Relaxed point defects in TeBa5Ag2P2O14 (R-3m)

Each is one defect in a periodic cell, named by the atoms that it adds and removes. Nearby atoms may have rearranged, and its site needn't be the most stable one. Unless it was free, the lattice is the bulk crystal's, which may come from another functional.

O in place of one Ag atom (Ag5Ba15O43P6Te3, charge -1), loosely relaxed in r2SCAN:
72
Lattice="0 -10.1524 0 -8.7922 -5.0762 0 0 3.3841 -12.3816" pbc="T T T"
O -8.682 -10.329 -11.347
Ba -5.793 -10.208 -11.343
O -7.1 -7.651 -11.309
O -4.393 -7.585 -11.284
O -1.242 -7.609 -11.251
O -5.821 -5.265 -11.262
Ba -8.715 -5.153 -11.334
Ba -2.803 -5.109 -11.304
O -4.188 -2.577 -11.274
O -7.307 -2.498 -11.309
O -1.48 -2.47 -11.319
O -2.908 -0.171 -11.265
Ag -2.803 -8.508 -9.791
Ag -5.784 -3.463 -9.794
Ba -6.041 -6.91 -8.953
O -1.47 -4.12 -8.991
Ba -8.768 -11.562 -8.901
Ba -2.774 -1.755 -8.917
O -3.276 -6.381 -8.466
O -5.912 -1.351 -8.402
O -0.037 -1.18 -8.419
O -4.672 -9.317 -8.338
O -7.636 -4.065 -8.313
O -7.148 -9.365 -8.016
O -4.22 -4.105 -7.95
O -1.347 0.93 -8.004
P -5.84 -10.12 -7.706
P -0.015 0.201 -7.71
O -1.741 -4.577 -7.593
P -3.238 -5.186 -7.519
O -8.581 -11.968 -6.227
O -5.602 -10.3 -6.203
Ba -3.188 -8.387 -6.192
Ba -8.751 -8.04 -6.239
O -5.93 -6.996 -6.191
O -8.594 -5.08 -6.205
Ba -6.113 -3.123 -6.196
O -2.651 -1.737 -6.208
O -3.301 -5.578 -6.069
P -5.928 -6.708 -4.688
P -0.048 -6.657 -4.745
P -2.9 -1.641 -4.706
O -5.896 -5.196 -4.358
O -0.179 -5.141 -4.436
O -1.336 -7.381 -4.273
O -4.198 -2.376 -4.279
O -3.014 -10.312 -4.246
O -7.224 -7.302 -4.067
O -4.726 -7.404 -3.994
O -7.643 -12.308 -3.925
O -1.707 -2.277 -3.947
Ba -5.813 -10.156 -3.512
Ba -2.914 -5.055 -3.52
Ba -8.78 -5.022 -3.516
Ag -8.719 -8.575 -2.612
Ag -2.834 -8.483 -2.597
Ag -5.776 -3.435 -2.625
O -5.721 -11.76 -1.186
O -1.302 -9.464 -1.151
O -4.445 -9.373 -1.152
O -2.834 -6.668 -1.18
O -7.374 -4.357 -1.221
O -1.551 -4.265 -1.158
O -7.147 -9.443 -1.144
Ba -5.792 -6.835 -1.053
O -8.706 -6.715 -1.134
O -4.257 -4.371 -1.125
Ba -8.7 -11.901 -0.964
Ba -2.827 -1.736 -1.037
Te -5.765 -10.214 -0.021
Te -8.695 -5.138 -0.03
Te -2.856 -5.122 -0.019

O in place of one Ba atom (Ag6Ba14O43P6Te3, charge -2), loosely relaxed in r2SCAN:
72
Lattice="0 -10.1524 0 -8.7922 -5.0762 0 0 3.3841 -12.3816" pbc="T T T"
Te -8.767 -11.717 -12.378
Te -2.917 -1.576 -12.285
O -1.71 0.148 -11.976
O -7.174 -7.516 -11.44
Ba -2.94 -4.963 -11.369
O -4.425 -2.536 -11.428
O -8.727 -10.101 -11.334
Ba -5.922 -10.057 -11.31
O -4.466 -7.583 -11.34
O -5.714 -5.196 -11.299
O -1.436 -7.186 -11.244
O -1.722 -2.578 -11.217
O -7.464 -2.332 -11.229
O -3.523 -0.479 -10.667
Ag -2.457 1.282 -10.333
Ag -8.737 -8.114 -9.893
Ag -5.932 -3.367 -9.871
Ba -5.769 -6.765 -8.937
Ba -0.029 -6.81 -8.917
Ba -2.929 -1.867 -8.708
O -7.196 -9.569 -8.405
O -1.664 -4.475 -8.416
O -7.485 -4.503 -8.313
O -4.702 -9.377 -8.231
O -4.169 -4.429 -8.2
O -1.219 0.678 -8.205
O -2.936 -6.623 -8.149
O -5.81 -1.496 -8.072
O -0.034 -1.558 -8.005
P -5.929 -10.145 -7.706
P -8.753 -5.122 -7.671
P -2.876 -5.144 -7.709
Ba -2.941 -8.622 -6.256
O -5.78 -6.52 -6.262
O -8.641 -11.849 -6.245
O -6.069 -9.956 -6.192
Ba -8.771 -8.713 -6.165
O -2.711 -4.983 -6.199
O -8.67 -4.928 -6.151
Ba -6.025 -3.555 -6.203
O -2.902 -1.352 -6.17
P -5.827 -6.749 -4.754
P -8.778 -11.932 -4.724
P -2.96 -1.651 -4.678
O -4.598 -7.565 -4.28
O -1.298 -7.574 -4.32
O -7.111 -7.482 -4.31
O -4.238 -2.455 -4.324
O -1.722 -2.437 -4.194
O -7.589 -12.724 -4.114
O -8.775 -10.52 -4.097
O -5.799 -5.37 -4.024
O -2.997 -10.446 -3.917
Ba -5.891 -10.062 -3.582
Ba -2.859 -5.019 -3.554
Ba -8.758 -5.186 -3.538
Ag -2.867 -8.236 -2.592
Ag -5.728 -3.373 -2.566
O -1.487 -4.811 -1.354
O -5.84 -11.611 -1.274
O -7.005 -9.215 -1.322
Ba -8.667 -11.877 -1.159
O -4.389 -9.339 -1.178
O -1.258 -9.219 -1.205
O -3.206 -6.492 -1.159
O -7.351 -4.277 -1.153
Ba -2.889 -1.469 -1.228
O -0.026 -1.413 -1.152
Ba -5.891 -6.713 -1.061
O -4.062 -3.904 -1.008
Ag -0.023 -3.538 -0.53
Te -5.776 -10.093 -0.069

O in place of one Ba atom (Ag6Ba14O43P6Te3, charge -4), loosely relaxed in r2SCAN:
72
Lattice="0 -10.1524 0 -8.7922 -5.0762 0 0 3.3841 -12.3816" pbc="T T T"
O -0.137 0.347 -11.775
Ba -5.868 -10.107 -11.259
O -7.052 -7.628 -11.297
O -1.448 -7.171 -11.299
O -5.628 -5.26 -11.319
Ba -2.986 -5.037 -11.261
O -1.823 -2.669 -11.331
O -7.433 -2.161 -11.3
O -3.142 -0.234 -11.262
O -8.753 -10.046 -11.214
O -4.418 -7.643 -11.203
O -4.488 -2.493 -11.219
Ag -0.088 -1.409 -10.493
Ag -7.386 -4.166 -10.22
Ag -1.497 0.991 -10.101
Ba -8.785 -11.523 -8.927
Ba -5.802 -6.86 -8.948
Ba -3.039 -1.809 -8.937
O -4.18 -4.431 -8.362
O -4.576 -9.526 -8.318
O -7.069 -9.399 -8.219
O -2.856 -6.551 -8.223
O -0.041 -1.593 -8.152
O -1.692 -4.327 -8.123
O -5.926 -1.478 -8.124
O -7.491 -4.526 -7.897
O -1.234 0.629 -7.807
P -5.837 -10.156 -7.673
P -2.951 -5.103 -7.692
P -8.77 -5.285 -7.462
Ba -3.139 -8.442 -6.269
Ba -5.641 -3.465 -6.264
O -3.062 -1.847 -6.252
O -5.815 -6.897 -6.219
O -0.018 -6.335 -6.249
O -3.136 -5.095 -6.17
O -5.755 -10.036 -6.148
Ba -8.716 -8.492 -6.107
O -8.718 -5.55 -5.967
P -8.779 -11.789 -4.771
P -5.843 -6.826 -4.689
P -2.945 -1.754 -4.729
O -7.528 -12.654 -4.454
O -1.257 -7.523 -4.391
O -2.883 -10.424 -4.279
O -5.854 -5.353 -4.207
O -1.719 -2.512 -4.192
O -7.053 -7.565 -4.095
O -4.552 -7.502 -4.137
O -4.216 -2.405 -4.104
O -8.73 -10.506 -3.91
Ba -5.783 -10.198 -3.5
Ba -2.998 -5.122 -3.507
Ba -0.039 0.168 -3.521
Ag -2.922 -8.453 -2.593
Ag -5.913 -3.365 -2.641
Ag -0.024 -3.317 -1.647
O -6.884 -9.419 -1.3
O -1.837 -4.556 -1.294
O -0.141 -1.112 -1.344
O -5.751 -11.794 -1.13
O -4.24 -9.607 -1.119
O -1.304 -8.916 -1.103
O -3.346 -6.719 -1.142
O -4.461 -4.305 -1.125
O -7.445 -4.04 -1.128
Ba -8.757 -11.641 -0.904
Ba -6.08 -6.779 -0.88
Ba -2.781 -1.816 -0.814
Te -5.69 -10.226 -0.019
Te -0.032 -9.868 -0.008
Te -3.149 -5.169 -0.016

O in place of one Ba atom (Ag6Ba14O43P6Te3, charge -1, atomic moments summing to 0.9 μB), loosely relaxed in r2SCAN:
72
Lattice="0 -10.1524 0 -8.7922 -5.0762 0 0 3.3841 -12.3816" pbc="T T T"
Te -8.748 -11.733 -12.345
Te -2.888 -1.59 -12.305
O -1.776 0.181 -12.119
O -8.752 -10.09 -11.36
O -4.43 -7.575 -11.365
O -7.163 -7.518 -11.436
Ba -5.932 -10.046 -11.273
O -5.689 -5.187 -11.289
Ba -2.909 -4.975 -11.326
O -4.425 -2.412 -11.344
O -1.402 -7.197 -11.185
O -1.725 -2.532 -11.169
O -7.432 -2.292 -11.184
O -3.508 -0.444 -10.662
Ag -2.464 1.279 -10.434
Ag -8.728 -8.128 -9.887
Ag -5.949 -3.405 -9.851
Ba -5.771 -6.768 -8.904
Ba -0.015 -6.806 -8.869
Ba -2.936 -1.877 -8.686
O -7.187 -9.56 -8.428
O -1.67 -4.476 -8.431
O -7.508 -4.489 -8.299
O -1.251 0.65 -8.295
O -4.69 -9.377 -8.241
O -4.175 -4.426 -8.206
O -2.943 -6.621 -8.147
O -5.813 -1.495 -8.09
O -0.034 -1.562 -8.009
P -5.923 -10.142 -7.723
P -8.79 -5.12 -7.697
P -2.881 -5.141 -7.715
Ba -2.901 -8.638 -6.262
O -8.657 -11.863 -6.216
O -6.076 -9.954 -6.211
Ba -8.776 -8.707 -6.172
O -5.791 -6.473 -6.247
O -2.707 -4.966 -6.206
O -8.776 -4.894 -6.178
Ba -6.03 -3.539 -6.197
O -2.906 -1.387 -6.162
P -8.786 -11.933 -4.696
P -5.823 -6.733 -4.744
P -2.964 -1.654 -4.667
O -4.588 -7.551 -4.289
O -1.316 -7.552 -4.28
O -7.106 -7.477 -4.306
O -4.239 -2.454 -4.291
O -1.727 -2.431 -4.157
O -7.607 -12.74 -4.084
O -8.764 -10.516 -4.08
O -5.798 -5.365 -3.992
O -3.006 -10.434 -3.931
Ba -5.91 -10.026 -3.611
Ba -8.746 -5.22 -3.559
Ba -2.846 -5.037 -3.574
Ag -2.85 -8.248 -2.582
Ag -5.732 -3.371 -2.565
O -5.829 -11.585 -1.283
O -7.061 -9.198 -1.314
O -1.405 -4.924 -1.33
Ba -2.959 -1.43 -1.318
Ba -8.6 -11.949 -1.203
O -4.443 -9.29 -1.199
O -1.259 -9.334 -1.205
Ba -5.861 -6.701 -1.05
O -8.711 -6.545 -1.089
O -3.185 -6.541 -1.083
O -7.346 -4.304 -1.143
O -4.031 -3.955 -1.054
Ag -0.098 -3.514 -0.655
Te -5.783 -10.078 -0.059

O in place of one Ba atom (Ag6Ba14O43P6Te3, charge -3, atomic moments summing to 0.9 μB), loosely relaxed in r2SCAN:
72
Lattice="0 -10.1524 0 -8.7922 -5.0762 0 0 3.3841 -12.3816" pbc="T T T"
O -0.06 0.45 -11.651
Ba -5.864 -10.117 -11.262
O -7.095 -7.606 -11.304
O -1.448 -7.232 -11.317
O -5.646 -5.248 -11.315
Ba -2.98 -5.043 -11.264
O -1.784 -2.633 -11.311
O -7.442 -2.222 -11.316
O -3.104 -0.201 -11.29
O -8.754 -10.092 -11.24
O -4.433 -7.647 -11.223
O -4.467 -2.489 -11.233
Ag -0.076 -1.341 -10.485
Ag -7.238 -4.075 -10.127
Ag -1.624 1.07 -10.08
Ba -8.791 -11.514 -8.893
Ba -5.772 -6.892 -8.93
Ba -3.056 -1.827 -8.92
O -4.191 -4.437 -8.372
O -4.573 -9.531 -8.336
O -7.07 -9.399 -8.228
O -2.862 -6.555 -8.226
O -0.045 -1.59 -8.213
O -5.926 -1.479 -8.151
O -1.7 -4.33 -8.136
O -7.494 -4.535 -7.919
O -1.234 0.631 -7.878
P -5.835 -10.16 -7.69
P -2.961 -5.104 -7.698
P -8.783 -5.289 -7.503
Ba -3.125 -8.463 -6.259
Ba -5.651 -3.453 -6.253
O -5.744 -10.048 -6.166
O -5.813 -6.9 -6.215
O -0.016 -6.341 -6.236
O -3.146 -5.087 -6.178
O -3.075 -1.839 -6.24
Ba -8.729 -8.49 -6.104
O -8.763 -5.557 -6.011
P -8.783 -11.801 -4.758
P -5.841 -6.822 -4.685
P -2.95 -1.751 -4.716
O -7.533 -12.667 -4.434
O -1.255 -7.547 -4.384
O -2.885 -10.422 -4.258
O -5.849 -5.348 -4.206
O -1.719 -2.504 -4.183
O -7.062 -7.547 -4.093
O -4.557 -7.502 -4.122
O -4.217 -2.398 -4.08
O -8.743 -10.521 -3.891
Ba -0.029 0.108 -3.551
Ba -5.828 -10.185 -3.524
Ba -2.953 -5.111 -3.528
Ag -2.917 -8.46 -2.607
Ag -5.918 -3.369 -2.643
Ag -0.016 -3.337 -1.395
O -6.913 -9.398 -1.288
O -1.795 -4.521 -1.266
O -0.166 -1.172 -1.348
O -5.788 -11.778 -1.132
O -4.286 -9.569 -1.122
O -1.316 -8.974 -1.111
O -3.266 -6.711 -1.134
O -4.424 -4.308 -1.141
O -7.432 -4.102 -1.134
Ba -8.767 -11.702 -0.937
Ba -6.008 -6.763 -0.941
Ba -2.881 -1.772 -0.92
Te -5.718 -10.213 -0.011
Te -0.034 -9.915 -0.032
Te -3.119 -5.156 -0.009

O in place of one Te atom (Ag6Ba15O43P6Te2, charge -2, atomic moments summing to 1.8 μB), loosely relaxed in r2SCAN:
72
Lattice="0 -10.1524 0 -8.7922 -5.0762 0 0 3.3841 -12.3816" pbc="T T T"
Te -5.868 -6.792 -12.368
O -0.668 -6.766 -12.366
Ba -0.045 0.266 -11.479
Ba -6.138 -10.396 -11.437
O -1.5 -7.489 -11.398
O -4.358 -7.293 -11.269
O -6.123 -5.255 -11.259
Ba -2.886 -5.046 -11.275
O -3.193 -0.068 -11.349
O -7.019 -7.802 -11.195
O -4.15 -2.602 -11.235
O -1.479 -2.148 -11.221
O -7.334 -2.568 -10.951
O -0.15 -4.885 -10.907
Ag -3.099 -8.524 -9.828
Ag -0.017 -3.159 -9.761
Ag -5.827 -3.461 -9.742
Ba -8.741 -11.794 -9.048
Ba -5.846 -6.761 -8.879
Ba -2.944 -1.65 -8.869
O -1.119 0.73 -8.458
O -4.141 -4.318 -8.387
O -6.958 -9.354 -8.335
O -2.829 -6.459 -8.303
O -8.765 -6.568 -8.198
O -5.684 -1.36 -8.187
O -4.469 -9.326 -7.967
O -1.672 -4.225 -8.002
O -7.435 -4.456 -7.932
P -2.942 -5.04 -7.687
P -0.008 -0.027 -7.666
P -5.787 -10.079 -7.625
Ba -8.537 -8.455 -6.19
Ba -2.603 -8.456 -6.19
O -6.087 -6.901 -6.247
O -0.279 -6.771 -6.212
O -3.229 -5.113 -6.192
Ba -5.67 -3.332 -6.199
O -3.244 -1.642 -6.181
O -0.362 -0.038 -6.179
O -6.057 -10.104 -6.123
P -5.794 -6.83 -4.752
P -8.791 -11.825 -4.711
P -2.949 -1.717 -4.686
O -7.429 -12.451 -4.367
O -4.451 -7.527 -4.393
O -1.665 -2.509 -4.379
O -5.738 -5.365 -4.269
O -0.006 -5.274 -4.203
O -2.862 -10.452 -4.057
O -6.93 -7.562 -3.986
O -1.128 -7.51 -3.958
O -4.137 -2.458 -3.985
Ba -5.856 -10.16 -3.485
Ba -2.951 -5.128 -3.532
Ba -8.748 -5.138 -3.358
Ag -0.03 -3.612 -2.637
Ag -5.817 -3.354 -2.616
Ag -3.061 -8.377 -2.542
O -0.011 -1.878 -1.5
O -7.355 -4.182 -1.427
O -4.678 -9.177 -1.16
O -4.376 -4.6 -1.195
O -1.747 -4.132 -1.202
O -5.651 -11.723 -1.114
O -7.355 -9.638 -1.101
O -2.622 -6.686 -1.061
Ba -2.932 -1.7 -1.114
O -1.544 -9.518 -0.992
Ba -8.738 -12.099 -0.899
Ba -6.177 -6.664 -0.921
Te -2.935 -5.074 -0.019

O in place of one Te atom (Ag6Ba15O43P6Te2, charge -1, atomic moments summing to 2.8 μB), loosely relaxed in r2SCAN:
72
Lattice="0 -10.1524 0 -8.7922 -5.0762 0 0 3.3841 -12.3816" pbc="T T T"
Te -5.869 -6.773 -12.365
O -0.645 -6.766 -12.365
Ba -0.057 0.223 -11.488
Ba -6.108 -10.327 -11.407
O -1.47 -7.487 -11.397
O -4.378 -7.309 -11.26
Ba -2.886 -5.04 -11.275
O -3.188 -0.066 -11.345
O -7.053 -7.746 -11.197
O -6.104 -5.219 -11.246
O -4.222 -2.577 -11.239
O -1.528 -2.189 -11.217
O -7.294 -2.564 -10.955
O -0.12 -4.895 -10.903
Ag -3.079 -8.516 -9.825
Ag -5.826 -3.455 -9.784
Ag -0.021 -3.165 -9.755
Ba -8.781 -11.76 -9
Ba -5.839 -6.791 -8.863
Ba -2.933 -1.643 -8.852
O -1.12 0.735 -8.473
O -4.157 -4.319 -8.417
O -6.962 -9.393 -8.35
O -2.847 -6.464 -8.295
O -8.738 -6.552 -8.213
O -5.704 -1.412 -8.244
O -4.472 -9.387 -7.985
O -7.421 -4.414 -8.036
O -1.684 -4.234 -8.019
P -5.794 -10.134 -7.651
P -8.772 -5.079 -7.704
P -2.963 -5.035 -7.698
Ba -8.534 -8.465 -6.192
Ba -2.604 -8.472 -6.189
O -6.098 -6.872 -6.231
O -0.234 -6.791 -6.185
O -3.256 -5.086 -6.204
Ba -5.688 -3.339 -6.189
O -3.237 -1.649 -6.172
O -0.281 0.012 -6.207
O -6.063 -10.188 -6.149
P -8.775 -11.842 -4.678
P -5.802 -6.819 -4.735
P -2.949 -1.724 -4.677
O -4.457 -7.517 -4.386
O -1.658 -2.509 -4.369
O -7.426 -12.487 -4.296
O -8.771 -10.365 -4.177
O -5.752 -5.36 -4.224
O -2.858 -10.455 -4.052
O -6.937 -7.564 -3.979
O -4.136 -2.464 -3.972
O -1.133 -7.515 -3.944
Ba -5.849 -10.146 -3.499
Ba -2.945 -5.132 -3.543
Ba -8.765 -5.15 -3.382
Ag -0.034 -3.602 -2.634
Ag -5.815 -3.347 -2.591
Ag -3.05 -8.39 -2.549
O -0.01 -1.873 -1.489
O -7.32 -4.177 -1.411
O -4.401 -4.558 -1.197
O -1.748 -4.155 -1.192
O -5.679 -11.717 -1.11
O -7.345 -9.592 -1.095
O -4.654 -9.191 -1.148
O -2.687 -6.686 -1.056
Ba -2.926 -1.692 -1.113
O -1.509 -9.504 -0.983
Ba -6.15 -6.693 -0.984
Ba -8.772 -12.062 -0.888
Te -2.965 -5.07 -0.018

O in place of one Te atom (Ag6Ba15O43P6Te2, charge -3, atomic moments summing to 0.9 μB), loosely relaxed in r2SCAN:
72
Lattice="0 -10.1524 0 -8.7922 -5.0762 0 0 3.3841 -12.3816" pbc="T T T"
Te -5.849 -6.802 -12.362
O -0.669 -6.772 -12.365
Ba -6.154 -10.422 -11.476
Ba -0.05 0.259 -11.532
O -1.497 -7.501 -11.391
O -3.247 -0.075 -11.353
O -6.154 -5.272 -11.255
Ba -2.862 -5.034 -11.255
O -6.971 -7.844 -11.195
O -4.328 -7.244 -11.244
O -4.16 -2.621 -11.22
O -1.502 -2.13 -11.203
O -7.348 -2.578 -10.959
O -0.189 -4.873 -10.881
Ag -3.098 -8.536 -9.838
Ag -5.839 -3.468 -9.731
Ag -0.011 -3.129 -9.744
Ba -8.746 -11.772 -9.08
Ba -5.841 -6.764 -8.89
Ba -2.955 -1.655 -8.872
O -1.113 0.729 -8.452
O -4.139 -4.31 -8.374
O -6.948 -9.344 -8.312
O -2.831 -6.448 -8.295
O -8.764 -6.565 -8.182
O -5.681 -1.35 -8.166
O -4.459 -9.322 -7.973
O -7.431 -4.461 -7.914
O -1.68 -4.212 -7.949
P -2.947 -5.035 -7.665
P -0.006 -0.025 -7.653
P -5.775 -10.068 -7.61
O -6.047 -6.911 -6.267
Ba -2.6 -8.47 -6.192
Ba -8.511 -8.423 -6.176
O -0.307 -6.801 -6.244
O -3.256 -5.121 -6.176
Ba -5.667 -3.329 -6.194
O -3.273 -1.585 -6.201
O -0.361 -0.034 -6.167
O -6.03 -10.083 -6.104
P -5.751 -6.827 -4.772
P -0.012 -6.751 -4.746
P -2.964 -1.696 -4.711
O -7.433 -12.426 -4.41
O -4.408 -7.521 -4.406
O -1.689 -2.503 -4.437
O -5.69 -5.361 -4.305
O -0.031 -5.269 -4.265
O -2.864 -10.443 -4.056
O -6.881 -7.55 -3.998
O -1.127 -7.506 -3.968
O -4.149 -2.44 -4.012
Ba -5.865 -10.167 -3.465
Ba -2.955 -5.115 -3.527
Ba -8.736 -5.161 -3.284
Ag -0.037 -3.669 -2.678
Ag -5.83 -3.35 -2.634
Ag -3.067 -8.374 -2.537
O -0.035 -1.911 -1.519
O -7.385 -4.147 -1.402
O -4.401 -4.652 -1.196
O -1.77 -4.148 -1.183
O -5.544 -11.705 -1.104
O -7.346 -9.703 -1.093
O -4.694 -9.13 -1.145
Ba -2.887 -1.709 -1.126
O -1.558 -9.514 -0.978
O -2.608 -6.706 -1.041
Ba -8.736 -12.116 -0.864
Ba -6.228 -6.667 -0.928
Te -2.958 -5.089 -0.015

O in place of one Te atom (Ag6Ba15O43P6Te2, charge +1, atomic moments summing to 0.9 μB), loosely relaxed in r2SCAN:
72
Lattice="0 -10.1524 0 -8.7922 -5.0762 0 0 3.3841 -12.3816" pbc="T T T"
O -8.654 -11.768 -11.712
Ba -5.816 -10.137 -11.431
Ba -2.857 -5.133 -11.406
Ba -8.764 -4.974 -11.396
O -7.227 -7.567 -11.303
O -5.883 -5.18 -11.272
O -1.621 -2.628 -11.264
O -4.346 -2.387 -11.316
O -8.671 -10.447 -11.183
O -4.516 -7.554 -11.226
O -7.533 -2.321 -11.167
O -2.785 -0.164 -11.203
O -1.526 -7.641 -10.912
Ag -2.998 -8.506 -9.827
Ag -8.766 -8.375 -9.811
Ag -5.768 -3.391 -9.812
Ba -0.058 -6.789 -8.756
Ba -5.897 -6.745 -8.838
Ba -2.927 -1.738 -8.835
O -4.629 -9.451 -8.46
O -7.65 -4.366 -8.472
O -1.762 -4.411 -8.454
O -5.918 -1.459 -8.261
O -7.141 -9.399 -8.228
O -3.009 -6.582 -8.186
O -1.359 0.698 -8.153
O -4.266 -4.392 -8.139
O -0.071 -1.472 -8.122
P -5.856 -10.141 -7.768
P -2.952 -5.101 -7.715
P -0.031 0.023 -7.702
O -5.671 -10.071 -6.257
Ba -3.116 -8.565 -6.175
O -5.614 -6.796 -6.181
O -2.727 -5.004 -6.21
O -8.598 -4.891 -6.202
Ba -0.171 -3.48 -6.193
Ba -6.075 -3.422 -6.2
O -2.862 -1.649 -6.165
O -8.608 -11.624 -6.144
P -5.839 -6.809 -4.675
P -0.021 -6.702 -4.64
P -2.996 -1.724 -4.649
O -7.148 -7.54 -4.281
O -1.332 -7.442 -4.288
O -4.309 -2.473 -4.241
O -5.862 -5.363 -4.112
O -7.611 -12.532 -4.014
O -3.053 -10.452 -4.034
O -4.65 -7.562 -3.983
O -0.078 -5.28 -3.989
O -1.794 -2.489 -4.035
Ba -5.871 -10.155 -3.554
Ba -2.947 -5.079 -3.554
Ba -8.766 -5.069 -3.445
Ag -8.783 -8.535 -2.573
Ag -2.986 -8.403 -2.583
Ag -5.719 -3.322 -2.602
O -1.515 -9.212 -1.407
O -8.752 -6.863 -1.401
O -7.142 -4.187 -1.415
O -5.843 -11.698 -1.156
O -7.166 -9.34 -1.177
O -3.002 -6.617 -1.18
Ba -8.744 -12.011 -1.087
O -4.456 -9.386 -1.107
Ba -5.967 -6.671 -1.092
O -1.468 -4.378 -1.098
O -4.154 -4.153 -1.139
Ba -2.715 -1.574 -1.028
Te -5.849 -10.135 -0.019
Te -2.891 -5.084 -0.012

O in place of one P atom (Ag6Ba15O43P5Te3, charge +1), loosely relaxed in r2SCAN:
72
Lattice="0 -10.1524 0 -8.7922 -5.0762 0 0 3.3841 -12.3816" pbc="T T T"
Te -2.887 -1.751 -12.328
Te -8.724 -1.703 -12.342
Ba -5.79 -10.138 -11.288
O -7.167 -7.623 -11.309
O -4.463 -7.548 -11.272
O -5.845 -5.215 -11.285
Ba -2.908 -5.148 -11.279
O -8.78 -10.272 -11.169
O -1.245 -7.601 -11.191
O -4.225 -2.588 -11.173
O -1.512 -2.587 -11.209
O -7.292 -2.392 -11.222
O -2.891 -0.213 -11.171
Ba -8.719 -5.129 -11.092
Ag -8.775 -8.581 -9.931
Ag -5.741 -3.352 -9.89
Ag -2.933 -8.484 -9.8
Ba -8.751 -11.989 -8.8
Ba -5.997 -6.684 -8.848
O -0.009 -1.941 -8.758
O -7.183 -4.096 -8.746
Ba -2.772 -1.672 -8.719
O -7.163 -9.488 -8.446
O -3.063 -6.483 -8.408
O -4.644 -9.321 -8.252
O -1.677 -4.398 -8.25
O -4.188 -4.232 -8.194
O -5.771 -1.42 -8.213
O -1.363 0.792 -8.183
P -5.892 -10.096 -7.76
P -2.968 -5.086 -7.736
O -0.178 0.159 -7.529
Ba -8.764 -8.453 -6.287
Ba -6.115 -3.444 -6.267
O -6.054 -9.977 -6.249
Ba -3.027 -8.232 -6.196
O -0.004 -6.786 -6.176
O -6.001 -6.63 -6.194
O -2.955 -5.241 -6.216
O -0.178 0.373 -6.224
O -2.464 -1.852 -6.1
P -5.986 -6.678 -4.667
P -0.055 -6.725 -4.654
P -2.924 -1.668 -4.659
O -4.295 -2.352 -4.393
O -3.042 -10.31 -4.29
O -0.069 -5.25 -4.17
O -7.254 -7.403 -4.144
O -4.733 -7.403 -4.111
O -1.34 -7.414 -4.106
O -5.996 -5.231 -4.095
O -7.627 -12.525 -4.025
O -1.875 -2.3 -3.697
Ba -5.86 -10.162 -3.615
Ba -2.94 -5.023 -3.549
Ba -0.044 0.015 -3.485
Ag -2.911 -8.49 -2.579
Ag -5.779 -3.378 -2.589
Ag -8.769 -8.484 -2.528
O -5.769 -11.75 -1.158
Ba -8.744 -11.844 -1.111
O -7.184 -9.418 -1.148
O -4.464 -9.355 -1.145
O -1.327 -9.408 -1.054
Ba -5.826 -6.809 -1.096
O -2.881 -6.697 -1.071
O -8.674 -6.641 -1.069
O -7.418 -4.223 -1.072
O -4.274 -4.37 -1.041
O -1.543 -4.334 -1.047
Ba -2.844 -1.752 -1.006
Te -5.811 -10.178 -0.047

O in place of one P atom (Ag6Ba15O43P5Te3, charge -1), loosely relaxed in r2SCAN:
72
Lattice="0 -10.1524 0 -8.7922 -5.0762 0 0 3.3841 -12.3816" pbc="T T T"
Te -0.006 -6.748 -12.363
Ba -5.862 -10.138 -11.288
O -7.213 -7.563 -11.27
O -1.372 -7.53 -11.263
O -5.871 -5.188 -11.278
Ba -2.937 -5.065 -11.285
O -1.586 -2.479 -11.284
O -7.429 -2.44 -11.26
O -2.938 -0.108 -11.286
O -4.5 -7.525 -11.209
O -0.018 -5.168 -11.245
O -4.303 -2.459 -11.23
Ba -0.003 0.005 -10.899
Ag -3.041 -8.396 -9.869
Ag -5.743 -3.32 -9.855
Ag -8.788 -8.583 -9.849
Ba -8.787 -12.051 -8.8
Ba -6.033 -6.666 -8.807
Ba -2.746 -1.59 -8.807
O -8.785 -6.929 -8.652
O -7.18 -4.156 -8.666
O -1.615 0.928 -8.659
O -4.596 -9.455 -8.253
O -2.905 -6.525 -8.255
O -7.114 -9.44 -8.216
O -4.17 -4.347 -8.209
O -1.653 -4.343 -8.211
O -5.868 -1.472 -8.202
P -5.851 -10.162 -7.68
P -2.911 -5.083 -7.682
O -0.009 -0.001 -7.342
Ba -2.67 -8.613 -6.304
Ba -8.78 -8.16 -6.282
Ba -6.122 -3.55 -6.299
O -8.783 -12.163 -6.166
O -5.826 -10.133 -6.159
O -6.14 -6.616 -6.162
O -2.91 -5.119 -6.161
O -2.661 -1.545 -6.17
O -0.019 0.003 -5.983
P -8.782 -11.865 -4.668
P -5.874 -6.767 -4.666
P -2.904 -1.688 -4.67
O -8.775 -10.355 -4.358
O -4.56 -7.525 -4.375
O -4.215 -2.442 -4.355
O -7.528 -12.521 -4.019
O -2.965 -10.429 -4.016
O -7.055 -7.528 -4.003
O -1.243 -7.437 -4.011
O -5.8 -5.359 -4.011
O -1.715 -2.45 -4.021
Ba -5.857 -10.156 -3.578
Ba -2.934 -5.076 -3.583
Ba -0.002 0.02 -3.399
Ag -3.001 -8.417 -2.603
Ag -5.8 -3.346 -2.599
Ag -8.79 -8.51 -2.54
O -7.187 -9.405 -1.165
O -1.619 -4.321 -1.177
Ba -8.791 -11.801 -1.051
O -5.794 -11.741 -1.087
O -4.471 -9.374 -1.091
O -1.362 -9.331 -1.104
Ba -5.912 -6.777 -1.051
O -2.994 -6.662 -1.094
O -8.791 -6.602 -1.132
O -4.335 -4.307 -1.099
O -7.448 -4.241 -1.1
Ba -2.887 -1.706 -1.055
Te -5.854 -10.154 -0.005
Te -2.945 -5.071 -0.01
